Relaxed surfaces of Ru2SrCa2O7 (Cmc21)

Miller indices refer to the conventional cell with roughly a = 19.7 Å, b = 5.4 Å, c = 5.5 Å. A slab's termination, or an adsorbate's site, needn't be the most stable one. Unless it was free, the lattice is the bulk crystal's, which may come from another functional.

A (100) slab with H added as an adsorbate (4 Ca, 1 H, 14 O, 4 Ru and 2 Sr atoms, net moment 7 μB), relaxed in RPBE with the first 14 atoms held:
25
Lattice="5.5905 0 0 0 5.6458 0 0 0 23.3653" pbc="T T F"
O 1.791 0.153 6.459
O 3.8 2.976 6.459
Ca 1.538 2.499 6.736
Ca 4.053 5.322 6.736
O 5.331 1.161 8.045
O 0.259 3.984 8.045
Ru 4.205 2.818 8.392
Ru 1.386 5.641 8.392
O 2.533 1.669 8.688
O 3.057 4.492 8.688
Sr 4.148 0.238 10.433
O 4.554 2.762 10.433
Sr 1.443 3.061 10.433
O 1.037 5.585 10.433
O 2.532 1.663 12.194
O 3.033 4.487 12.16
Ru 1.359 5.64 12.416
Ru 4.194 2.821 12.48
O 5.359 1.196 12.888
O 0.222 4.043 12.933
Ca 4.054 5.312 14.035
Ca 1.523 2.522 14.052
O 3.75 3.012 14.435
O 1.825 0.218 14.64
H 1.272 5.299 15.201

A (100) slab with OH added as an adsorbate (4 Ca, 1 H, 15 O, 4 Ru and 2 Sr atoms, net moment 9 μB), relaxed in RPBE with the first 14 atoms held:
26
Lattice="5.5905 0 0 0 5.6458 0 0 0 23.3653" pbc="T T F"
O 1.791 0.153 6.459
O 3.8 2.976 6.459
Ca 1.538 2.499 6.736
Ca 4.053 5.322 6.736
O 5.331 1.161 8.045
O 0.259 3.984 8.045
Ru 4.205 2.818 8.392
Ru 1.386 5.641 8.392
O 2.533 1.669 8.688
O 3.057 4.492 8.688
Sr 4.148 0.238 10.433
O 4.554 2.762 10.433
Sr 1.443 3.061 10.433
O 1.037 5.585 10.433
O 2.996 4.433 12.048
O 2.579 1.619 12.106
Ru 4.136 2.855 12.516
Ru 1.45 5.631 12.48
O 5.362 1.188 12.818
O 0.218 4.009 12.911
O 1.961 0.093 14.29
O 3.635 3.029 14.319
Ca 1.243 2.33 14.443
Ca 4.291 5.464 14.415
O 5.435 1.167 15.916
H 4.911 1.635 16.583

A (100) slab (4 Ca, 14 O, 4 Ru and 2 Sr atoms, net moment 8 μB), relaxed in RPBE with the first 14 atoms held:
24
Lattice="5.5905 0 0 0 5.6458 0 0 0 23.3653" pbc="T T F"
O 1.791 0.153 6.459
O 3.8 2.976 6.459
Ca 1.538 2.499 6.736
Ca 4.053 5.322 6.736
O 5.331 1.161 8.045
O 0.259 3.984 8.045
Ru 4.205 2.818 8.392
Ru 1.386 5.641 8.392
O 2.533 1.669 8.688
O 3.057 4.492 8.688
Sr 4.148 0.238 10.433
O 4.554 2.762 10.433
Sr 1.443 3.061 10.433
O 1.037 5.585 10.433
O 2.532 1.669 12.18
O 3.057 4.493 12.18
Ru 4.203 2.818 12.475
Ru 1.386 5.64 12.475
O 5.33 1.16 12.823
O 0.258 3.983 12.823
Ca 1.537 2.499 14.13
Ca 4.051 5.323 14.13
O 1.79 0.152 14.41
O 3.798 2.975 14.409
